Relaxed structures from a DFT study of interstitial H near the interface of nitrided SiO2 on 4H-SiC(11-20)

They can include metastable forms and reference structures, such as a clean host or a free molecule. Learned potentials proposed many of the starting structures, and made any amorphous part.

A periodic cell (C68H5N12O60Si107, charge -1), relaxed in r2SCAN:
252
Lattice="10.6618 0 0 0 10.0772 0 0.2082 1.0451 27.3764" pbc="T T T"
Si 2.635 0.169 0.598
C 2.722 2.132 0.558
Si 0.946 2.881 0.637
Si 8.013 0.4 0.732
Si 9.95 5.387 0.685
Si 6.192 7.816 0.717
C 6.301 9.69 0.698
Si 6.265 2.854 0.786
N 0.875 4.644 0.845
Si 4.586 5.29 0.782
Si 0.933 7.841 0.769
N 1.003 9.606 0.84
N 7.852 2.151 0.903
N 6.211 4.607 0.894
N 4.618 7.041 0.902
N 10.005 7.137 0.891
C 0.038 2.125 2.125
C 8.931 4.668 2.119
C 7.2 7.173 2.149
C 3.617 9.66 2.115
Si 0.076 0.236 2.171
Si 5.373 0.263 2.202
C 5.346 2.148 2.244
Si 3.581 2.75 2.207
Si 8.911 2.777 2.176
C 3.582 4.645 2.219
Si 1.818 5.273 2.203
Si 7.161 5.287 2.2
C 1.872 7.154 2.208
Si 3.646 7.752 2.223
Si 8.974 7.799 2.182
C 8.963 9.7 2.151
Si 2.723 0.226 3.703
Si 8.068 0.246 3.733
C 2.69 2.123 3.72
C 8.064 2.152 3.747
Si 0.916 2.752 3.719
C 0.931 4.636 3.738
Si 9.822 5.284 3.727
C 9.826 7.184 3.741
Si 0.954 7.788 3.749
Si 6.285 7.798 3.741
C 0.938 9.687 3.736
C 6.291 9.692 3.721
Si 6.271 2.772 3.766
C 6.284 4.665 3.758
Si 4.49 5.288 3.772
C 4.506 7.184 3.781
C 3.638 9.719 5.217
Si 0.051 0.247 5.283
Si 5.398 0.246 5.264
C 0.049 2.138 5.268
C 5.388 2.14 5.289
Si 3.596 2.74 5.286
Si 8.943 2.765 5.288
C 3.604 4.633 5.29
C 8.941 4.653 5.272
Si 1.823 5.265 5.279
Si 7.167 5.287 5.291
C 1.819 7.138 5.25
C 7.183 7.179 5.272
Si 8.959 7.799 5.291
C 8.939 9.689 5.271
Si 3.583 7.828 5.354
C 2.717 2.107 6.821
C 8.056 2.135 6.828
Si 0.953 2.746 6.816
Si 6.279 2.761 6.823
C 0.943 4.637 6.823
C 6.284 4.641 6.826
Si 4.505 5.269 6.825
Si 9.839 5.293 6.816
C 4.548 7.141 6.828
C 9.854 7.182 6.821
Si 1.018 7.825 6.82
Si 6.288 7.794 6.813
H 2.732 8.456 6.815
C 0.897 9.718 6.826
C 6.276 9.688 6.812
Si 2.723 10.228 6.814
Si 8.055 10.317 6.818
Si 3.58 7.829 8.3
Si 8.958 7.797 8.348
C 5.388 2.143 8.355
C 10.714 2.138 8.366
Si 3.601 2.749 8.353
Si 8.942 2.762 8.366
C 3.607 4.64 8.362
C 8.942 4.649 8.358
Si 1.828 5.271 8.363
Si 7.168 5.285 8.357
C 1.819 7.142 8.389
C 7.18 7.177 8.351
C 3.635 9.723 8.405
C 8.939 9.687 8.365
Si 5.393 10.328 8.357
Si 10.711 10.324 8.368
C 2.71 2.141 9.919
C 8.044 2.137 9.912
Si 0.932 2.753 9.905
Si 6.267 2.768 9.887
C 0.936 4.635 9.905
C 6.273 4.655 9.898
Si 4.496 5.294 9.887
Si 9.826 5.276 9.897
C 4.502 7.186 9.89
C 9.837 7.171 9.896
Si 0.955 7.789 9.894
Si 6.276 7.8 9.877
C 0.949 9.684 9.924
C 6.285 9.69 9.887
Si 2.73 10.324 9.916
Si 8.056 10.317 9.899
C 5.383 2.15 11.424
C 10.704 2.126 11.447
C 8.923 4.641 11.448
C 3.62 4.661 11.435
Si 1.834 5.269 11.425
Si 7.15 5.289 11.431
C 1.85 7.176 11.424
C 7.176 7.185 11.417
Si 3.633 7.799 11.432
Si 8.962 7.8 11.421
C 8.943 9.691 11.446
Si 5.398 10.323 11.41
Si 8.921 2.747 11.459
Si 3.593 2.77 11.45
C 3.611 9.698 11.468
Si 10.72 10.306 11.472
C 2.666 2.145 13.042
C 8.019 2.126 13.043
Si 0.891 2.721 13.009
Si 6.25 2.772 12.976
C 0.931 4.626 12.979
C 6.265 4.662 13.017
Si 4.481 5.293 12.991
Si 9.845 5.284 12.953
C 4.553 7.174 13.017
C 9.889 7.171 12.96
Si 0.998 7.788 12.973
Si 6.318 7.798 12.97
C 6.294 9.694 12.956
Si 2.708 10.336 13.008
Si 8.071 10.298 13.007
C 0.952 9.677 13.084
N 2.013 7.107 14.25
N 10.575 2.006 14.332
N 5.225 2.145 14.26
N 3.493 4.628 14.316
N 7.322 7.14 14.278
Si 1.882 5.371 14.409
Si 8.937 7.816 14.433
N 9.009 9.579 14.354
Si 5.347 10.458 14.368
Si 8.99 2.765 14.534
Si 3.643 2.875 14.463
C 8.997 4.668 14.545
Si 7.241 5.381 14.458
Si 3.591 7.821 14.475
C 3.652 9.687 14.49
Si 10.598 10.33 14.56
H 3.145 10.041 15.398
O 6.345 10.123 15.589
O 0.918 5.153 15.733
H 8.412 2.275 15.806
O 6.466 4.932 15.811
O 9.64 7.11 15.752
Si 9.978 5.499 15.909
O 4.182 7.321 15.912
O 3.146 2.523 15.998
O 0.438 9.901 16.087
O 4.155 4.685 17.135
Si 5.74 5.05 17.226
Si 6.396 10.015 17.165
Si 3.335 3.321 17.409
O 9.539 5.053 17.409
Si 4.639 7.594 17.43
O 5.142 9.116 17.637
O 7.777 9.334 17.59
Si 0.53 9.974 17.714
O 6.418 1.405 17.794
O 5.84 6.563 17.775
O 0.389 1.444 18.137
O 1.902 3.579 18.085
O 6.406 3.998 18.252
O 1.954 9.437 18.267
O 4.219 2.502 18.508
O 3.429 7.337 18.473
O 10.082 9.147 18.579
Si 5.827 2.565 18.717
Si 0.948 2.664 19.017
Si 9.875 5.025 18.985
Si 8.526 9.282 19.012
O 0.434 6.051 19.312
Si 2.745 8.513 19.341
O 10.327 3.543 19.452
O 7.886 8.024 19.799
O 8.62 5.492 19.909
O 8.262 10.589 19.946
O 3.937 9.328 20.064
O 6.3 2.334 20.23
O 1.822 2.16 20.277
O 1.786 7.913 20.504
Si 0.659 6.791 20.739
Si 8.432 6.865 20.771
Si 7.204 1.208 20.964
O 9.9 7.407 21.23
Si 4.558 9.781 21.48
O 6.143 10.15 21.458
Si 2.35 1.837 21.755
O 3.744 1.04 21.856
O 1.034 5.712 21.894
O 7.463 6.627 22.032
O 8.058 1.964 22.118
O 1.17 0.977 22.468
O 4.306 8.576 22.526
O 2.646 3.172 22.627
O 9.688 4.113 22.641
O 7.007 4.22 22.933
Si 8.33 3.278 23.038
Si 0.182 5.158 23.163
Si 6.84 5.796 23.293
O 5.302 6.303 23.549
Si 4.938 7.881 23.84
O 10.171 6.369 23.963
O 6.391 8.53 24.051
Si 1.02 10.845 24.067
Si 2.318 3.397 24.199
O 1.209 4.555 24.243
O 10.131 10.721 24.428
O 1.915 9.592 24.508
O 8.587 2.789 24.565
O 7.69 5.983 24.666
O 1.64 2.065 24.813
O 8.881 8.262 25.039
O 7.557 10.526 24.995
O 3.606 3.747 25.087
Si 9.097 6.663 25.118
O 3.999 8.22 25.123
Si 8.892 1.333 25.193
Si 7.426 8.938 25.198
Si 2.846 9.175 25.767
Si 4.044 3.995 26.626
O 9.541 6.124 26.573
O 6.899 8.405 26.618
O 3.39 10.495 26.598
O 9.164 1.312 26.775
O 5.597 3.477 26.826
H 0.416 3.617 26.774
O 4.115 5.625 26.841
O 1.874 8.371 26.777
H 5.969 11.083 27.186

A periodic cell (C68H5N12O60Si107, charge +1), relaxed in r2SCAN:
252
Lattice="10.6618 0 0 0 10.0772 0 0.2082 1.0451 27.3764" pbc="T T T"
Si 2.621 0.174 0.585
C 2.713 2.134 0.559
Si 0.937 2.884 0.626
Si 8.005 0.406 0.718
Si 9.936 5.389 0.673
Si 6.185 7.822 0.705
C 6.291 9.695 0.701
Si 6.257 2.858 0.778
Si 4.576 5.289 0.772
Si 0.919 7.847 0.759
N 0.992 9.609 0.849
N 7.84 2.156 0.912
N 0.862 4.646 0.853
N 6.199 4.611 0.902
N 4.612 7.041 0.911
N 9.995 7.14 0.9
C 0.029 2.133 2.131
C 8.921 4.673 2.126
C 3.606 9.664 2.126
Si 0.06 0.245 2.161
Si 5.363 0.271 2.193
C 5.336 2.153 2.247
Si 3.57 2.748 2.193
Si 8.9 2.782 2.171
C 3.568 4.646 2.22
Si 1.804 5.276 2.196
Si 7.152 5.289 2.196
C 1.858 7.158 2.217
C 7.187 7.177 2.159
Si 3.628 7.76 2.193
Si 8.963 7.805 2.173
C 8.948 9.705 2.157
Si 2.701 0.23 3.694
Si 8.062 0.255 3.731
C 2.682 2.122 3.724
Si 0.904 2.754 3.717
C 0.921 4.647 3.747
Si 9.807 5.284 3.722
C 9.81 7.186 3.747
Si 0.928 7.8 3.735
Si 6.289 7.813 3.726
C 0.925 9.691 3.737
C 6.276 9.697 3.73
C 8.054 2.157 3.753
Si 6.261 2.77 3.762
C 6.272 4.669 3.766
Si 4.477 5.27 3.757
C 4.494 7.183 3.774
Si 3.514 7.841 5.226
Si 0.054 0.245 5.281
Si 5.388 0.241 5.268
C 0.043 2.137 5.277
C 5.372 2.133 5.294
Si 3.586 2.741 5.272
Si 8.932 2.765 5.289
C 3.588 4.635 5.293
C 8.931 4.656 5.279
Si 1.807 5.264 5.283
Si 7.159 5.277 5.295
C 1.799 7.168 5.281
C 7.164 7.187 5.294
Si 8.953 7.807 5.285
C 3.598 9.698 5.265
C 8.938 9.693 5.28
H 5.118 7.024 5.868
C 2.71 2.133 6.826
C 8.046 2.143 6.834
Si 0.931 2.756 6.821
Si 6.267 2.753 6.831
C 0.934 4.647 6.828
C 6.266 4.648 6.837
Si 4.472 5.193 6.848
Si 9.823 5.28 6.823
C 4.505 7.13 6.788
C 9.829 7.176 6.827
Si 0.936 7.803 6.825
C 0.94 9.688 6.829
C 6.277 9.703 6.823
Si 2.709 10.324 6.818
Si 8.068 10.334 6.825
Si 6.397 7.857 6.874
C 1.858 7.171 8.339
C 5.379 2.138 8.364
C 10.712 2.134 8.364
Si 3.598 2.744 8.378
Si 8.936 2.759 8.379
C 3.595 4.633 8.38
C 8.937 4.648 8.364
Si 1.822 5.27 8.366
Si 7.165 5.271 8.374
C 7.189 7.171 8.379
Si 3.611 7.821 8.388
Si 8.969 7.802 8.374
C 3.617 9.687 8.351
C 8.946 9.689 8.365
Si 5.392 10.329 8.368
Si 10.722 10.32 8.38
C 2.713 2.128 9.92
C 8.045 2.136 9.917
Si 0.932 2.751 9.913
Si 6.268 2.762 9.905
C 0.94 4.642 9.902
C 6.274 4.652 9.906
Si 4.5 5.273 9.909
Si 9.825 5.271 9.911
C 4.519 7.175 9.886
C 9.854 7.168 9.895
Si 0.968 7.795 9.9
Si 6.295 7.806 9.91
C 0.952 9.682 9.924
C 6.282 9.689 9.888
Si 2.724 10.313 9.922
Si 8.062 10.321 9.913
C 5.385 2.147 11.431
C 10.708 2.128 11.447
C 3.622 4.655 11.44
Si 1.835 5.264 11.439
C 1.858 7.172 11.415
C 7.186 7.181 11.424
Si 8.975 7.8 11.438
C 8.946 9.69 11.447
Si 5.404 10.324 11.428
Si 8.923 2.745 11.475
Si 3.596 2.762 11.469
C 8.927 4.64 11.452
Si 7.155 5.284 11.452
Si 3.635 7.798 11.456
C 3.617 9.693 11.458
Si 10.723 10.308 11.487
C 2.671 2.143 13.045
C 8.024 2.126 13.048
Si 0.895 2.72 13.022
Si 6.256 2.77 12.993
C 0.935 4.624 12.981
C 6.27 4.66 13.023
Si 4.486 5.287 13.008
Si 9.848 5.282 12.971
C 4.56 7.171 13.011
C 9.894 7.17 12.963
Si 1.001 7.788 12.981
Si 6.326 7.798 12.988
C 6.299 9.692 12.959
Si 2.71 10.336 13.016
Si 8.076 10.298 13.023
C 0.956 9.676 13.081
N 2.021 7.103 14.237
N 10.579 2.003 14.329
N 5.228 2.14 14.263
N 3.496 4.624 14.315
N 7.329 7.137 14.281
Si 1.886 5.369 14.421
Si 8.942 7.817 14.449
N 9.017 9.578 14.352
Si 5.354 10.455 14.386
Si 3.647 2.872 14.484
Si 7.245 5.377 14.48
Si 3.596 7.819 14.486
C 3.656 9.685 14.487
Si 8.997 2.765 14.551
C 9.002 4.668 14.553
Si 10.605 10.327 14.578
H 3.146 10.037 15.395
O 6.362 10.111 15.586
O 0.922 5.153 15.733
H 8.414 2.266 15.815
O 6.458 4.923 15.812
O 9.652 7.109 15.753
Si 9.982 5.498 15.931
O 4.195 7.308 15.901
O 3.144 2.517 16.003
O 0.45 9.886 16.084
O 4.153 4.674 17.128
Si 5.736 5.04 17.24
Si 6.399 10.008 17.172
Si 3.332 3.314 17.427
O 9.533 5.048 17.415
Si 4.639 7.587 17.433
O 5.134 9.113 17.616
O 7.777 9.326 17.593
Si 0.534 9.965 17.724
O 6.41 1.407 17.776
O 5.841 6.558 17.77
O 0.382 1.44 18.115
O 1.893 3.571 18.083
O 6.407 3.989 18.257
O 1.96 9.436 18.27
O 4.218 2.495 18.517
O 3.417 7.327 18.454
O 10.082 9.134 18.573
Si 5.828 2.555 18.724
Si 0.935 2.652 19.013
Si 9.865 5.012 18.999
Si 8.528 9.27 19.018
O 0.426 6.035 19.318
Si 2.745 8.499 19.342
O 10.312 3.526 19.448
O 7.886 8.01 19.797
O 8.608 5.479 19.916
O 8.266 10.577 19.949
O 3.952 9.294 20.062
O 6.304 2.316 20.232
O 1.805 2.137 20.269
O 1.783 7.902 20.5
Si 0.656 6.78 20.743
Si 8.427 6.855 20.776
Si 7.206 1.19 20.971
O 9.896 7.392 21.237
Si 4.56 9.767 21.477
O 6.145 10.134 21.465
Si 2.344 1.819 21.743
O 3.738 1.026 21.838
O 1.036 5.702 21.899
O 7.458 6.621 22.04
O 8.055 1.948 22.129
O 1.167 0.962 22.469
O 4.295 8.577 22.542
O 2.639 3.155 22.617
O 9.681 4.106 22.643
O 7 4.208 22.941
Si 8.325 3.269 23.036
Si 0.18 5.146 23.16
Si 6.832 5.785 23.292
O 5.297 6.296 23.562
Si 4.935 7.873 23.841
O 10.176 6.355 23.975
O 6.387 8.527 24.063
Si 1.018 10.835 24.063
Si 2.31 3.382 24.183
O 1.201 4.535 24.247
O 10.133 10.708 24.445
O 1.905 9.577 24.52
O 8.584 2.784 24.571
O 7.68 5.976 24.672
O 1.649 2.048 24.819
O 7.556 10.519 25.03
O 3.598 3.739 25.082
Si 9.089 6.651 25.108
O 4.007 8.213 25.143
O 8.883 8.252 25.055
Si 8.893 1.33 25.191
Si 7.429 8.929 25.197
Si 2.846 9.165 25.76
Si 4.035 3.994 26.607
O 9.523 6.118 26.581
O 6.905 8.394 26.63
O 3.386 10.484 26.616
O 9.168 1.322 26.783
O 5.587 3.477 26.832
H 0.397 3.617 26.773
O 4.1 5.622 26.845
O 1.881 8.366 26.795
H 5.961 11.084 27.185

A periodic cell (C68H5N12O60Si107, net moment 1 μB), relaxed in r2SCAN:
252
Lattice="10.6618 0 0 0 10.0772 0 0.2082 1.0451 27.3764" pbc="T T T"
Si 2.634 0.172 0.591
C 2.723 2.133 0.557
Si 0.947 2.883 0.631
Si 8.014 0.403 0.723
Si 9.949 5.388 0.678
Si 6.196 7.818 0.707
C 6.301 9.691 0.698
Si 6.266 2.855 0.779
N 0.874 4.645 0.848
Si 4.586 5.288 0.773
Si 0.933 7.844 0.765
N 1.003 9.607 0.845
N 7.852 2.153 0.905
N 6.21 4.608 0.894
N 4.621 7.04 0.902
N 10.007 7.138 0.894
C 0.039 2.129 2.127
C 8.932 4.67 2.12
C 7.202 7.174 2.148
C 3.616 9.661 2.12
Si 0.073 0.24 2.165
Si 5.374 0.266 2.196
C 5.346 2.149 2.242
Si 3.581 2.748 2.198
Si 8.91 2.78 2.172
C 3.581 4.644 2.216
Si 1.817 5.275 2.199
Si 7.163 5.287 2.194
C 1.872 7.156 2.213
Si 3.643 7.755 2.204
Si 8.976 7.801 2.176
C 8.961 9.703 2.153
Si 2.717 0.225 3.7
Si 8.068 0.251 3.73
C 2.691 2.123 3.722
C 8.063 2.154 3.747
Si 0.916 2.754 3.717
C 0.931 4.644 3.742
Si 9.819 5.285 3.723
C 9.826 7.186 3.745
Si 0.952 7.796 3.745
Si 6.296 7.801 3.73
C 0.937 9.689 3.736
C 6.287 9.693 3.723
Si 6.27 2.77 3.76
C 6.284 4.664 3.757
Si 4.493 5.277 3.759
C 4.516 7.177 3.762
C 3.624 9.705 5.242
Si 0.053 0.246 5.276
Si 5.4 0.246 5.267
C 0.049 2.138 5.272
C 5.383 2.139 5.287
Si 3.599 2.751 5.273
Si 8.938 2.765 5.287
C 3.603 4.641 5.288
C 8.938 4.654 5.272
Si 1.823 5.267 5.281
Si 7.163 5.286 5.288
C 1.829 7.158 5.269
C 7.175 7.18 5.273
Si 3.616 7.801 5.293
Si 8.949 7.803 5.283
C 8.941 9.691 5.274
C 2.716 2.138 6.82
C 8.05 2.139 6.828
Si 0.939 2.757 6.817
Si 6.272 2.763 6.823
C 0.939 4.646 6.823
C 6.277 4.65 6.826
Si 4.497 5.271 6.826
Si 9.828 5.283 6.817
C 4.523 7.16 6.83
C 9.831 7.176 6.821
Si 0.952 7.8 6.821
Si 6.287 7.802 6.813
H 2.732 8.453 6.822
C 0.923 9.704 6.826
C 6.277 9.691 6.812
Si 2.721 10.314 6.814
Si 8.056 10.322 6.818
C 7.172 7.178 8.35
C 5.383 2.142 8.356
C 10.713 2.138 8.362
Si 3.604 2.759 8.366
Si 8.936 2.761 8.369
C 3.606 4.648 8.364
C 8.938 4.65 8.359
Si 1.828 5.272 8.362
Si 7.164 5.285 8.361
C 1.829 7.161 8.372
Si 3.613 7.802 8.364
Si 8.947 7.8 8.358
C 3.621 9.707 8.381
C 8.941 9.689 8.362
Si 5.395 10.327 8.353
Si 10.714 10.323 8.376
C 2.711 2.14 9.916
C 8.043 2.139 9.912
Si 0.931 2.755 9.907
Si 6.267 2.767 9.893
C 0.936 4.643 9.901
C 6.273 4.655 9.899
Si 4.498 5.284 9.899
Si 9.823 5.277 9.901
C 4.511 7.18 9.909
C 9.837 7.173 9.892
Si 0.952 7.797 9.9
Si 6.286 7.803 9.887
C 0.947 9.687 9.925
C 6.281 9.691 9.884
Si 2.722 10.323 9.919
Si 8.057 10.321 9.903
C 10.704 2.131 11.445
C 5.382 2.151 11.424
C 8.924 4.643 11.448
C 3.619 4.66 11.437
Si 1.832 5.27 11.431
Si 7.151 5.289 11.439
C 1.849 7.177 11.42
C 7.178 7.185 11.418
Si 8.964 7.802 11.428
C 8.941 9.694 11.445
Si 5.399 10.326 11.415
Si 8.92 2.749 11.465
Si 3.592 2.768 11.459
Si 3.631 7.801 11.451
C 3.611 9.698 11.462
Si 10.718 10.311 11.479
C 2.666 2.147 13.042
C 8.019 2.128 13.043
Si 0.891 2.724 13.014
Si 6.251 2.773 12.982
C 0.931 4.628 12.979
C 6.266 4.663 13.017
Si 4.481 5.293 12.999
Si 9.844 5.285 12.96
C 4.553 7.175 13.018
C 9.888 7.173 12.96
Si 0.996 7.791 12.977
Si 6.319 7.8 12.977
C 6.293 9.695 12.955
Si 2.706 10.339 13.011
Si 8.07 10.301 13.013
C 0.951 9.679 13.081
N 2.014 7.108 14.243
N 10.575 2.007 14.329
N 5.225 2.145 14.259
N 3.492 4.628 14.315
N 7.323 7.141 14.278
Si 1.881 5.373 14.414
Si 8.936 7.819 14.44
N 9.01 9.581 14.352
Si 5.348 10.458 14.375
Si 8.991 2.767 14.54
Si 3.643 2.876 14.472
C 8.997 4.67 14.547
Si 7.24 5.381 14.466
Si 3.59 7.823 14.483
C 3.651 9.689 14.488
Si 10.599 10.331 14.567
H 3.143 10.043 15.395
O 6.351 10.116 15.584
O 0.917 5.155 15.732
H 8.41 2.273 15.808
O 6.459 4.928 15.808
O 9.643 7.112 15.751
Si 9.977 5.5 15.918
O 4.184 7.317 15.909
O 3.144 2.521 15.999
O 0.444 9.895 16.082
O 4.154 4.681 17.131
Si 5.737 5.046 17.231
Si 6.397 10.012 17.166
Si 3.334 3.319 17.417
O 9.534 5.051 17.41
Si 4.639 7.592 17.432
O 5.138 9.116 17.626
O 7.777 9.331 17.589
Si 0.533 9.97 17.716
O 6.415 1.408 17.779
O 5.842 6.562 17.77
O 0.387 1.442 18.123
O 1.899 3.576 18.084
O 6.407 3.995 18.251
O 1.958 9.436 18.265
O 4.22 2.499 18.51
O 3.425 7.332 18.465
O 10.083 9.14 18.572
Si 5.829 2.561 18.717
Si 0.942 2.658 19.013
Si 9.87 5.018 18.99
Si 8.528 9.276 19.011
O 0.431 6.042 19.313
Si 2.745 8.508 19.341
O 10.319 3.534 19.448
O 7.888 8.017 19.795
O 8.615 5.486 19.911
O 8.266 10.584 19.944
O 3.944 9.313 20.062
O 6.305 2.325 20.227
O 1.813 2.147 20.272
O 1.784 7.909 20.5
Si 0.659 6.785 20.739
Si 8.431 6.86 20.771
Si 7.208 1.2 20.964
O 9.899 7.399 21.232
Si 4.561 9.775 21.477
O 6.146 10.142 21.458
Si 2.35 1.828 21.747
O 3.745 1.036 21.845
O 1.038 5.707 21.894
O 7.462 6.624 22.034
O 8.059 1.957 22.12
O 1.174 0.967 22.468
O 4.304 8.578 22.533
O 2.644 3.164 22.62
O 9.688 4.109 22.64
O 7.007 4.215 22.936
Si 8.331 3.273 23.035
Si 0.184 5.151 23.159
Si 6.84 5.791 23.292
O 5.304 6.301 23.555
Si 4.941 7.878 23.838
O 10.178 6.361 23.967
O 6.395 8.53 24.052
Si 1.024 10.839 24.065
Si 2.317 3.389 24.189
O 1.208 4.545 24.243
O 10.136 10.713 24.435
O 1.915 9.584 24.516
O 8.59 2.786 24.566
O 7.69 5.98 24.668
O 1.648 2.056 24.815
O 8.888 8.257 25.044
O 7.562 10.523 25.011
O 3.605 3.742 25.082
Si 9.098 6.657 25.111
O 4.011 8.219 25.132
Si 8.897 1.331 25.19
Si 7.433 8.933 25.194
Si 2.853 9.17 25.764
Si 4.044 3.994 26.614
O 9.538 6.122 26.575
O 6.907 8.399 26.619
O 3.394 10.491 26.607
O 9.172 1.317 26.777
O 5.597 3.475 26.826
H 0.41 3.617 26.773
O 4.113 5.622 26.84
O 1.886 8.368 26.788
H 5.971 11.083 27.183
